Relaxed crystal structures

La2PdO4 (Cmce), relaxed in r2SCAN:
{"group": "Cmce", "cell": {"a": 12.874, "b": 5.729, "c": 5.727}, "sites": [["La", "8d", 0.3471, 0, 0], ["Pd", "4a", 0, 0, 0], ["O", "8e", 0.25, 0.2425, 0.25], ["O", "8f", 0, 0.2033, 0.7033]]}

Pr2Pd2O7 (Fd-3m), relaxed in r2SCAN:
{"group": "Fd-3m", "origin": 2, "cell": {"a": 10.446}, "sites": [["Pr", "16c", 0, 0, 0], ["Pd", "16d", 0.5, 0.5, 0.5], ["O", "8a", 0.125, 0.125, 0.125], ["O", "48f", 0.4185, 0.125, 0.125]]}
